Relaxed structures from a DFT study of interstitial vanadium (V, which isn't a vacancy) in SiGe (F-43m)

They can include metastable forms and reference structures, such as a clean host or a free molecule. Learned potentials proposed many of the starting structures, and made any amorphous part.

A periodic cell (Ge128Si128V, net moment 1 μB), relaxed in HSE06:
257
Lattice="-11.1025 11.1025 11.1025 11.1025 -11.1025 11.1025 11.1025 11.1025 -11.1025" pbc="T T T"
Si 9.727 9.703 -9.703
Ge 8.332 8.324 -8.324
Si 9.718 6.937 -6.937
Si 9.718 12.479 -6.935
Ge 5.555 8.329 -5.551
Ge 8.322 11.097 -5.552
Ge 13.88 5.546 -5.546
Ge 8.329 5.55 -5.55
Ge 11.105 8.326 -5.549
Si 4.165 4.158 -4.157
Si 9.716 4.162 -4.162
Si 15.273 4.159 -4.158
Si 6.94 6.938 -4.163
Si 12.492 6.937 -4.161
Si 4.164 9.716 -4.166
Si 9.712 9.711 -4.164
Si 6.937 12.489 -4.166
Ge 2.777 2.772 -2.772
Ge 8.329 2.775 -2.774
Ge 13.862 2.778 -2.777
Ge 5.553 5.551 -2.775
Ge 11.103 5.551 -2.773
Ge 2.777 8.329 -2.777
Ge 8.326 8.325 -2.774
Ge 5.551 11.103 -2.776
Ge 11.101 11.101 -2.777
Ge 2.773 13.878 -2.774
Ge 8.325 13.877 -2.778
Ge 5.549 16.652 -2.777
Si 4.164 1.385 -1.385
Si 9.717 1.386 -1.386
Si 15.291 1.418 -1.418
Si 1.393 4.167 -1.388
Si 6.94 4.163 -1.387
Si 12.486 4.167 -1.376
Si 4.166 6.942 -1.389
Si 9.714 6.939 -1.386
Si 1.39 9.718 -1.389
Si 6.939 9.715 -1.388
Si 4.163 12.491 -1.388
Si 1.387 15.266 -1.386
Ge 2.776 -0.002 0.003
Ge 8.326 0 0
Ge 13.878 -0.02 0.02
V 16.664 0.011 -0.011
Ge 19.508 0.002 -0.002
Ge 0.005 2.78 -0.005
Ge 5.551 2.775 -0.001
Ge 11.103 2.771 0.006
Ge 16.655 2.855 -0.002
Ge 8.328 5.55 0.002
Ge 2.779 5.554 -0.002
Ge 13.874 5.559 0.006
Ge 0.002 8.331 -0.002
Ge 5.552 8.328 0
Ge 11.099 8.33 0
Ge 2.776 11.104 0
Ge 8.326 11.104 -0.001
Ge -0.002 13.88 0.002
Ge 5.552 13.878 -0.001
Ge 2.778 16.651 0
Ge 0.007 19.426 0.006
Si 4.164 -1.39 1.39
Si 9.716 -1.386 1.386
Si 1.387 1.387 1.387
Si 6.939 1.389 1.387
Si 12.501 1.389 1.392
Si 18.071 1.418 1.362
Si 4.163 4.162 1.386
Si 9.715 4.162 1.391
Si 15.254 4.176 1.4
Si 1.384 6.936 1.385
Si 6.939 6.939 1.388
Si 12.485 6.946 1.391
Si 4.16 9.712 1.387
Si 9.713 9.717 1.388
Si 1.387 12.491 1.388
Si 6.936 12.488 1.387
Si -1.39 15.267 1.391
Si 4.165 15.265 1.388
Si 1.394 18.037 1.391
Si 15.201 -1.452 1.452
Ge 2.779 -2.78 2.78
Ge 8.328 -2.773 2.774
Ge 13.83 -2.823 2.824
Ge 0.007 -0.005 2.78
Ge 5.551 0.002 2.775
Ge 11.102 0.004 2.774
Ge 16.633 -0.02 2.776
Ge -2.774 2.778 2.791
Ge 2.774 2.775 2.774
Ge 8.325 2.776 2.778
Ge 13.875 2.782 2.778
Ge -0.005 5.546 2.773
Ge 5.551 5.549 2.773
Ge 11.1 5.554 2.777
Ge 2.771 8.323 2.772
Ge 8.325 8.329 2.776
Ge -0.003 11.103 2.773
Ge 5.548 11.1 2.775
Ge -2.776 13.877 2.778
Ge 2.777 13.877 2.776
Ge 8.323 13.875 2.774
Ge 0.002 16.652 2.777
Si 4.166 -4.167 4.167
Si 9.713 -4.162 4.162
Si 15.273 -4.179 4.18
Si 1.394 -1.39 4.168
Si 6.94 -1.385 4.161
Si 12.474 -1.38 4.18
Si 18.042 -1.392 4.152
Si 4.163 1.389 4.164
Si 9.714 1.39 4.165
Si 15.261 1.389 4.152
Si 1.385 4.161 4.161
Si 6.937 4.164 4.164
Si 12.488 4.168 4.166
Si 18.029 4.167 4.167
Si -1.391 6.937 4.161
Si 4.16 6.934 4.157
Si 9.712 6.942 4.165
Si -4.163 9.715 4.164
Si 1.383 9.712 4.157
Si 6.937 9.716 4.164
Si -1.388 12.489 4.164
Si 4.164 12.489 4.164
Si -4.162 15.266 4.165
Si 1.39 15.264 4.166
Ge 8.325 -5.549 5.549
Ge 5.552 -2.772 5.549
Ge 2.774 5.549 5.549
Ge -0.003 8.326 5.548
Ge 5.545 8.323 5.543
Ge 2.771 11.097 5.543
Ge 8.33 11.107 5.546
Ge 5.555 13.882 5.546
Ge 13.877 -5.56 5.561
Ge 11.093 -2.776 5.561
Ge 2.778 0 5.554
Ge 8.326 0.002 5.552
Ge 13.88 0.004 5.551
Ge -0.001 2.774 5.551
Ge 5.549 2.778 5.553
Ge 11.101 2.778 5.553
Ge 16.647 2.771 5.55
Ge -2.778 5.551 5.551
Ge 8.324 5.552 5.552
Ge 13.876 5.554 5.553
Ge -5.552 8.33 5.554
Ge 11.097 8.33 5.556
Ge -2.774 11.101 5.553
Ge -5.55 13.878 5.552
Ge 0 13.876 5.552
Si 9.72 -6.933 6.933
Si 6.939 -4.157 6.935
Si 12.491 -4.162 6.94
Si 4.165 -1.388 6.941
Si 9.708 -1.386 6.945
Si 1.387 1.386 6.939
Si 6.938 1.39 6.94
Si 12.489 1.39 6.939
Si -1.39 4.162 6.937
Si 4.159 4.164 6.941
Si 9.713 4.166 6.941
Si 15.262 4.162 6.939
Si -4.166 6.939 6.939
Si 1.385 6.937 6.935
Si 6.927 6.935 6.936
Si 12.488 6.942 6.942
Si -6.94 9.717 6.941
Si -1.388 9.711 6.941
Si 4.151 9.703 6.927
Si 9.709 9.722 6.944
Si -4.162 12.49 6.94
Si 1.384 12.479 6.936
Si 6.954 12.506 6.927
Ge 5.553 11.105 8.248
Ge 8.335 -8.318 8.319
Ge 5.555 -5.546 8.323
Ge 11.105 -5.549 8.328
Ge 2.777 -2.776 8.328
Ge 8.323 -2.774 8.33
Ge 5.552 0.001 8.328
Ge 11.102 0.002 8.327
Ge 2.773 2.774 8.327
Ge 8.325 2.778 8.328
Ge -0.002 5.55 8.325
Ge 5.545 5.553 8.331
Ge 11.102 5.552 8.329
Ge -8.328 8.329 8.328
Ge -2.778 8.325 8.327
Ge 2.773 8.324 8.321
Ge 8.328 8.311 8.325
Ge -5.551 11.104 8.328
Ge 0.001 11.097 8.331
Si 9.726 -9.699 9.699
Si 6.954 -6.927 9.699
Si 4.164 -4.164 9.716
Si 9.718 -4.157 9.714
Si 1.387 -1.388 9.714
Si 6.936 -1.387 9.718
Si -1.389 1.388 9.713
Si 4.163 1.388 9.714
Si 9.714 1.39 9.715
Si -4.164 4.163 9.713
Si 1.386 4.164 9.713
Si 6.937 4.166 9.717
Si -6.94 6.939 9.714
Si -1.388 6.938 9.713
Si 9.718 6.935 9.727
Si 4.159 6.951 9.714
Si -9.716 9.716 9.716
Si -4.164 9.715 9.714
Si 1.399 9.711 9.714
Si 6.969 9.74 9.684
Ge 8.33 -5.546 11.098
Ge 5.548 -2.775 11.105
Ge 2.776 0 11.101
Ge 8.326 0.001 11.102
Ge -0.001 2.776 11.101
Ge 5.551 2.776 11.103
Ge -2.776 5.551 11.101
Ge 2.777 5.552 11.098
Ge 8.322 5.553 11.109
Ge -5.552 8.328 11.101
Ge 0 8.329 11.098
Ge 5.531 8.328 11.123
Si 9.709 -6.944 12.483
Si 6.937 -4.164 12.489
Si 4.161 -1.387 12.493
Si 9.713 -1.388 12.488
Si 1.39 1.389 12.487
Si 6.939 1.388 12.49
Si -1.394 4.158 12.488
Si 4.164 4.166 12.489
Si -4.163 6.942 12.487
Si 1.371 6.923 12.483
Si 6.94 6.951 12.495
Ge 5.545 -5.543 13.882
Ge 2.771 -2.772 13.883
Ge 8.325 -2.776 13.877
Ge 0.002 0.002 13.875
Ge 5.552 0 13.877
Ge 2.777 2.777 13.876
Ge -0.01 5.542 13.879
Ge -5.55 5.554 13.875
Ge 5.555 5.552 13.876
Si 4.16 -4.157 15.271
Si 1.384 -1.384 15.27
Si -1.384 1.389 15.26
Si 4.166 1.389 15.264
Si -4.163 4.168 15.26
Si 1.389 4.162 15.265
Ge 2.779 0.002 16.651
Ge 0.002 2.775 16.651
Si 1.393 1.389 18.038
Ge 0.005 0.005 19.426

A periodic cell (Ge128Si128V, charge +2, net moment 3 μB), relaxed in DD-r2SCAN (7.7% exact exchange):
257
Lattice="-11.077 11.077 11.077 11.077 -11.077 11.077 11.077 11.077 -11.077" pbc="T T T"
Si 9.703 9.674 -9.674
Ge 8.319 8.296 -8.296
Si 9.702 6.913 -6.912
Si 6.941 9.674 -6.911
Ge 8.305 5.536 -5.536
Ge 13.841 5.548 -5.548
Ge 5.535 8.307 -5.528
Ge 11.079 8.31 -5.536
Ge 8.308 11.079 -5.528
Ge 5.54 13.847 -5.528
Si 4.157 4.151 -4.15
Si 9.689 4.152 -4.152
Si 15.242 4.173 -4.173
Si 12.463 6.926 -4.152
Si 6.926 6.921 -4.149
Si 4.154 9.693 -4.146
Si 9.694 9.689 -4.149
Si 6.921 12.461 -4.146
Si 4.149 15.233 -4.149
Ge 2.771 2.768 -2.767
Ge 8.303 2.77 -2.77
Ge 13.79 2.825 -2.825
Ge 5.537 5.539 -2.768
Ge 11.067 5.548 -2.774
Ge 2.768 8.308 -2.765
Ge 8.305 8.31 -2.766
Ge 5.538 11.077 -2.763
Ge 2.77 13.845 -2.766
Si 4.156 1.385 -1.385
Si 9.684 1.384 -1.384
Si 15.168 1.447 -1.447
Si 1.388 4.156 -1.388
Si 6.922 4.154 -1.384
Si 12.442 4.173 -1.372
Si 4.154 6.923 -1.384
Si 9.688 6.927 -1.381
Si 1.383 9.693 -1.384
Si 6.922 9.693 -1.382
Si 4.153 12.462 -1.382
Si 1.387 15.228 -1.381
Ge 2.774 0 0
Ge 8.301 0 0
Ge 13.802 0 0
V 16.615 0 0
Ge 19.427 0 0
Ge 0.009 2.77 0.002
Ge 5.538 2.77 0
Ge 11.066 2.77 -0.002
Ge 16.615 2.813 0
Ge 2.77 5.539 0.001
Ge 8.305 5.539 -0.001
Ge 13.845 5.548 -0.002
Ge -0.001 8.309 0.001
Ge 5.538 8.307 0
Ge 11.076 8.309 -0.001
Ge 2.768 11.077 0
Ge 8.308 11.077 0
Ge -0.001 13.845 -0.001
Ge 5.538 13.847 0
Ge 2.77 16.616 -0.001
Ge 0.009 19.384 -0.002
Si 4.156 -1.384 1.385
Si 9.684 -1.383 1.384
Si 15.168 -1.447 1.447
Si 1.392 1.384 1.384
Si 6.919 1.385 1.385
Si 12.449 1.403 1.403
Si 18.061 1.447 1.447
Si -1.367 4.173 1.373
Si 4.154 4.154 1.384
Si 9.687 4.156 1.388
Si 15.212 4.166 1.403
Si 1.387 6.927 1.381
Si 6.921 6.923 1.384
Si 12.459 6.928 1.388
Si -1.385 9.693 1.384
Si 4.153 9.693 1.382
Si 9.692 9.693 1.384
Si 1.383 12.461 1.384
Si 6.922 12.462 1.382
Si -1.383 15.226 1.389
Si 4.154 15.231 1.384
Si 1.388 17.998 1.389
Ge 2.771 -2.767 2.768
Ge 8.303 -2.769 2.77
Ge 13.79 -2.825 2.825
Ge 0.009 0.002 2.77
Ge 5.538 0 2.77
Ge 11.066 -0.002 2.77
Ge 16.615 0 2.813
Ge -2.714 2.825 2.825
Ge 2.772 2.77 2.77
Ge 8.304 2.768 2.768
Ge 13.834 2.781 2.781
Ge 0.009 5.548 2.774
Ge 5.538 5.539 2.768
Ge 11.074 5.541 2.768
Ge -2.77 8.312 2.77
Ge 2.77 8.31 2.767
Ge 8.307 8.307 2.766
Ge -0.001 11.078 2.768
Ge 5.538 11.077 2.764
Ge 2.768 13.847 2.766
Ge 8.305 13.845 2.767
Ge 0.002 16.613 2.768
Si 4.149 6.921 4.149
Si 1.382 9.689 4.149
Si 6.921 9.693 4.146
Si 4.154 12.461 4.146
Si 4.157 -4.15 4.151
Si 9.689 -4.152 4.152
Si 15.242 -4.173 4.173
Si 1.388 -1.388 4.156
Si 6.922 -1.384 4.154
Si 12.442 -1.372 4.173
Si -1.367 1.373 4.173
Si 4.154 1.384 4.154
Si 9.687 1.389 4.156
Si 15.212 1.403 4.166
Si -4.167 4.173 4.173
Si 1.386 4.152 4.152
Si 6.919 4.151 4.151
Si 12.45 4.165 4.165
Si -1.388 6.926 4.152
Si 9.689 6.925 4.152
Si -4.156 9.693 4.154
Si -1.389 12.458 4.151
Si -4.151 15.226 4.156
Si 1.386 15.229 4.152
Ge 8.305 -5.536 5.536
Ge 13.841 -5.548 5.548
Ge 5.537 -2.768 5.539
Ge 11.067 -2.774 5.548
Ge 2.77 0.001 5.539
Ge 8.305 -0.001 5.539
Ge 13.845 -0.002 5.549
Ge 0.009 2.774 5.548
Ge 5.538 2.768 5.539
Ge 11.074 2.768 5.541
Ge -2.765 5.548 5.548
Ge 2.77 5.536 5.536
Ge 8.312 5.529 5.529
Ge 13.847 5.541 5.541
Ge -5.539 8.309 5.539
Ge -0.003 8.31 5.536
Ge 5.54 8.307 5.529
Ge 11.086 8.303 5.529
Ge -2.772 11.078 5.539
Ge 2.768 11.079 5.529
Ge 8.308 11.075 5.529
Ge -5.54 13.845 5.539
Ge 5.535 13.847 5.529
Ge -0.01 13.851 5.529
Si 9.702 -6.912 6.912
Si 12.463 -4.152 6.926
Si 6.926 -4.149 6.921
Si 4.154 -1.384 6.923
Si 9.688 -1.381 6.927
Si 1.387 1.381 6.927
Si 6.921 1.384 6.923
Si 12.459 1.389 6.928
Si 4.149 4.15 6.921
Si -1.388 4.152 6.926
Si 9.689 4.152 6.925
Si -4.158 6.927 6.927
Si 1.373 6.913 6.913
Si 6.91 6.904 6.904
Si 12.463 6.925 6.925
Si -6.923 9.693 6.923
Si -1.39 9.689 6.921
Si 4.135 9.674 6.912
Si 9.71 9.705 6.904
Si 1.365 12.45 6.904
Si -4.155 12.461 6.923
Si 6.941 12.48 6.912
Ge 8.319 -8.296 8.296
Ge 5.535 -5.528 8.307
Ge 11.079 -5.536 8.309
Ge 2.768 -2.765 8.307
Ge 8.305 -2.766 8.31
Ge -0.001 0.001 8.309
Ge 5.538 0 8.307
Ge 11.076 -0.001 8.309
Ge -2.77 2.77 8.312
Ge 2.77 2.767 8.31
Ge 8.307 2.766 8.307
Ge -5.539 5.539 8.309
Ge -0.003 5.536 8.31
Ge 5.54 5.529 8.307
Ge 11.086 5.529 8.303
Ge -8.305 8.308 8.307
Ge -2.773 8.31 8.31
Ge 2.757 8.296 8.296
Ge 8.363 8.252 8.252
Ge -5.539 11.077 8.307
Ge -0.011 11.079 8.307
Ge 5.538 11.077 8.265
Si 6.984 9.63 9.63
Si 9.703 -9.674 9.674
Si 6.941 -6.911 9.674
Si 4.154 -4.146 9.693
Si 9.694 -4.149 9.689
Si 1.384 -1.384 9.693
Si 6.922 -1.382 9.692
Si -1.385 1.384 9.693
Si 4.153 1.382 9.693
Si 9.692 1.384 9.693
Si 1.382 4.15 9.689
Si 6.921 4.146 9.693
Si -4.156 4.154 9.693
Si -6.923 6.923 9.693
Si -1.39 6.921 9.689
Si 4.135 6.912 9.674
Si 9.71 6.904 9.705
Si -9.685 9.693 9.693
Si -4.158 9.693 9.693
Si 1.372 9.674 9.674
Ge 8.308 -5.528 11.079
Ge 5.538 -2.763 11.077
Ge 2.768 0 11.077
Ge 8.308 0 11.077
Ge -0.001 2.768 11.078
Ge 5.538 2.764 11.077
Ge -2.772 5.539 11.078
Ge 2.768 5.529 11.079
Ge 8.308 5.529 11.075
Ge -5.539 8.307 11.077
Ge -0.011 8.307 11.079
Ge 5.538 8.265 11.077
Si 1.365 6.905 12.45
Si 6.921 -4.146 12.461
Si 4.153 -1.382 12.462
Si 1.384 1.384 12.461
Si 6.922 1.382 12.462
Si 4.154 4.146 12.461
Si -1.389 4.151 12.458
Si -4.155 6.923 12.461
Si 6.941 6.912 12.48
Ge 5.54 -5.528 13.847
Ge 2.77 -2.766 13.845
Ge -0.001 -0.001 13.845
Ge 5.538 0 13.847
Ge 2.768 2.766 13.847
Ge 8.305 2.767 13.845
Ge -5.54 5.539 13.845
Ge 5.535 5.529 13.847
Ge -0.01 5.529 13.851
Si 4.149 -4.149 15.233
Si 1.387 -1.381 15.227
Si -1.383 1.389 15.226
Si 4.154 1.384 15.231
Si -4.151 4.156 15.226
Si 1.386 4.152 15.229
Ge 2.77 -0.001 16.616
Ge 0.002 2.768 16.613
Si 1.388 1.389 17.998
Ge 0.009 -0.002 19.384

A periodic cell (Ge128Si128V, charge +1, net moment 4 μB), relaxed in DD-r2SCAN (7.7% exact exchange):
257
Lattice="-11.077 11.077 11.077 11.077 -11.077 11.077 11.077 11.077 -11.077" pbc="T T T"
Si 9.698 6.917 -6.919
Si 6.936 9.678 -6.922
Ge 8.306 5.537 -5.539
Ge 13.842 5.548 -5.548
Ge 5.537 8.308 -5.535
Ge 11.077 8.309 -5.539
Ge 8.307 11.078 -5.535
Ge 5.538 13.847 -5.535
Si 9.689 4.153 -4.154
Si 15.238 4.172 -4.169
Si 6.924 6.922 -4.153
Si 12.462 6.926 -4.154
Si 4.154 9.694 -4.152
Si 9.693 9.691 -4.153
Si 6.921 12.461 -4.152
Si 4.151 15.232 -4.153
Si 4.155 4.15 -4.149
Ge 2.771 2.768 -2.767
Ge 8.304 2.77 -2.77
Ge 13.796 2.818 -2.818
Ge 5.538 5.539 -2.769
Ge 11.067 5.548 -2.774
Ge 2.769 8.309 -2.768
Ge 8.305 8.31 -2.769
Ge 5.538 11.077 -2.767
Ge 2.771 13.844 -2.769
Si 4.155 1.385 -1.384
Si 9.686 1.385 -1.385
Si 15.165 1.449 -1.44
Si 1.39 4.158 -1.386
Si 6.922 4.155 -1.384
Si 12.443 4.172 -1.376
Si 4.155 6.925 -1.385
Si 9.687 6.928 -1.383
Si 1.385 9.694 -1.385
Si 6.922 9.693 -1.384
Si 4.154 12.461 -1.384
Si 9.69 12.46 -1.385
Si 1.388 15.227 -1.383
Si 6.921 15.229 -1.385
Ge 2.772 0 0
Ge 8.303 0 0
Ge 13.805 0 0
V 16.615 0 0
Ge 19.424 0 0
Ge 0.01 2.773 0.002
Ge 5.538 2.77 0
Ge 11.066 2.773 -0.002
Ge 16.615 2.809 0
Ge 2.772 5.541 0
Ge 8.304 5.541 0
Ge 13.842 5.549 -0.002
Ge 0.002 8.311 0
Ge 5.538 8.309 0
Ge 11.074 8.311 0
Ge 2.77 11.077 0
Ge 8.306 11.077 0
Ge 0.002 13.843 0
Ge 5.538 13.845 0
Ge 2.772 16.613 0
Ge 0.01 19.381 -0.002
Si 4.155 -1.384 1.384
Si 9.686 -1.385 1.385
Si 1.389 1.385 1.385
Si 6.921 1.385 1.384
Si 12.449 1.398 1.393
Si 18.064 1.449 1.44
Si -1.368 4.172 1.376
Si 4.154 4.155 1.384
Si 9.686 4.158 1.386
Si 15.217 4.166 1.393
Si 1.388 6.928 1.383
Si 6.921 6.925 1.385
Si 12.457 6.929 1.386
Si -1.384 9.693 1.384
Si 4.154 9.693 1.384
Si 9.69 9.694 1.385
Si 1.385 12.46 1.385
Si 6.922 12.461 1.384
Si -1.382 15.225 1.386
Si 4.155 15.229 1.385
Si 1.39 17.997 1.386
Si -1.373 20.756 1.393
Ge 2.771 -2.767 2.767
Ge 8.304 -2.77 2.77
Ge 13.796 -2.818 2.818
Ge 0.006 0.001 2.769
Ge 5.538 0 2.769
Ge 11.069 0 2.769
Ge 16.615 0 2.803
Ge -2.721 2.818 2.818
Ge 2.771 2.77 2.77
Ge 8.305 2.768 2.767
Ge 13.836 2.779 2.77
Ge 0.008 5.548 2.774
Ge 5.538 5.539 2.769
Ge 11.074 5.541 2.767
Ge -2.769 8.311 2.77
Ge 2.771 8.31 2.769
Ge 8.306 8.309 2.769
Ge 0 11.077 2.769
Ge 5.538 11.077 2.768
Ge 2.769 13.846 2.769
Ge 8.305 13.844 2.769
Ge 0.001 16.614 2.767
Ge -2.761 19.376 2.77
Si 4.155 -4.149 4.15
Si 6.92 4.15 4.15
Si -1.39 12.459 4.15
Si 9.689 -4.153 4.154
Si 15.238 -4.171 4.169
Si 1.388 -1.386 4.155
Si 6.922 -1.384 4.154
Si 12.443 -1.377 4.169
Si -1.368 1.377 4.169
Si 4.154 1.384 4.154
Si 9.688 1.387 4.155
Si 15.216 1.399 4.155
Si -4.162 4.172 4.169
Si 1.386 4.153 4.154
Si 12.455 4.16 4.158
Si -1.386 6.926 4.154
Si 4.151 6.922 4.153
Si 9.691 6.924 4.151
Si -4.155 9.693 4.154
Si 1.383 9.691 4.153
Si 6.921 9.694 4.152
Si 4.154 12.461 4.152
Si -4.153 15.227 4.155
Si 1.385 15.23 4.151
Ge 8.306 -5.537 5.539
Ge 13.842 -5.547 5.548
Ge 5.537 -2.768 5.539
Ge 11.067 -2.772 5.548
Ge 2.77 0.001 5.539
Ge 8.305 0 5.539
Ge 13.845 0 5.542
Ge 0.008 2.772 5.548
Ge 5.538 2.768 5.539
Ge 11.075 2.768 5.538
Ge -2.767 5.548 5.548
Ge 2.77 5.537 5.539
Ge 8.31 5.53 5.529
Ge 13.847 5.54 5.538
Ge -5.539 8.309 5.539
Ge -0.002 8.309 5.539
Ge 5.538 8.308 5.535
Ge 11.085 8.305 5.529
Ge -2.772 11.078 5.539
Ge 2.768 11.078 5.535
Ge 8.307 11.077 5.535
Ge -5.54 13.845 5.539
Ge -0.01 13.849 5.529
Ge 5.537 13.847 5.535
Si 9.698 -6.917 6.919
Si 12.462 -4.153 6.926
Si 6.924 -4.15 6.923
Si 4.154 -1.384 6.923
Si 9.687 -1.382 6.928
Si 1.388 1.382 6.928
Si 6.922 1.384 6.923
Si 12.46 1.387 6.925
Si -1.386 4.153 6.926
Si 4.151 4.15 6.923
Si 9.691 4.152 6.923
Si -4.157 6.928 6.928
Si 1.378 6.917 6.919
Si 6.915 6.906 6.908
Si 12.463 6.924 6.923
Si -6.923 9.693 6.923
Si -1.389 9.691 6.923
Si 4.139 9.678 6.922
Si 9.709 9.7 6.908
Si -4.155 12.461 6.923
Si 1.366 12.454 6.908
Si 6.936 12.476 6.922
Ge 8.316 -8.299 8.308
Ge 5.537 -5.531 8.308
Ge 11.078 -5.536 8.31
Ge 2.768 -2.766 8.307
Ge 8.305 -2.767 8.31
Ge -0.001 0 8.308
Ge 5.538 0 8.308
Ge 11.077 0 8.308
Ge -2.771 2.769 8.309
Ge 2.77 2.767 8.311
Ge 8.308 2.767 8.307
Ge -5.539 5.538 8.308
Ge -0.003 5.537 8.31
Ge 5.538 5.532 8.308
Ge 11.085 5.53 8.303
Ge -8.306 8.307 8.307
Ge -2.772 8.31 8.311
Ge 2.759 8.299 8.308
Ge 8.356 8.259 8.259
Ge -5.539 11.077 8.308
Ge -0.008 11.078 8.308
Ge 5.538 11.077 8.275
Si 6.987 9.628 9.637
Si 9.704 -9.679 9.685
Si 6.936 -6.911 9.685
Si 4.153 -4.148 9.692
Si 9.695 -4.148 9.691
Si 1.383 -1.384 9.693
Si 6.922 -1.383 9.693
Si 4.153 1.383 9.693
Si 9.693 1.384 9.693
Si 1.38 4.148 9.691
Si 6.922 4.148 9.692
Si -6.923 6.922 9.693
Si -1.391 6.92 9.691
Si 4.14 6.911 9.685
Si 9.709 6.906 9.701
Si -9.688 9.692 9.692
Si -4.156 9.693 9.693
Si 1.372 9.679 9.685
Ge 8.311 -5.528 11.079
Ge 5.538 -2.766 11.077
Ge 2.768 0 11.077
Ge 8.308 0 11.077
Ge -0.003 2.766 11.078
Ge 5.538 2.766 11.077
Ge -2.773 5.536 11.078
Ge 2.765 5.528 11.079
Ge 8.311 5.528 11.075
Ge -5.539 8.307 11.077
Ge -0.011 8.304 11.079
Ge 5.538 8.268 11.077
Si 6.922 -4.148 12.462
Si 4.153 -1.383 12.461
Si 1.383 1.384 12.461
Si 6.922 1.383 12.461
Si -1.39 4.15 12.46
Si 4.153 4.148 12.462
Si -4.155 6.922 12.461
Si 1.366 6.906 12.453
Si 6.936 6.911 12.47
Si 4.088 9.628 12.518
Ge 5.538 -5.531 13.846
Ge 2.77 -2.767 13.844
Ge -0.001 0 13.846
Ge 5.538 0 13.846
Ge 2.768 2.767 13.847
Ge 8.305 2.767 13.844
Ge -5.54 5.538 13.846
Ge 5.537 5.532 13.846
Ge -0.01 5.53 13.851
Si 4.151 -4.15 15.232
Si 1.388 -1.382 15.227
Si -1.384 1.387 15.23
Si 4.154 1.384 15.231
Si -4.153 4.155 15.23
Si 1.385 4.152 15.231
Ge 2.77 0 16.616
Ge 0 2.768 16.616
Si 1.388 1.387 18
Ge 0.006 0 19.385
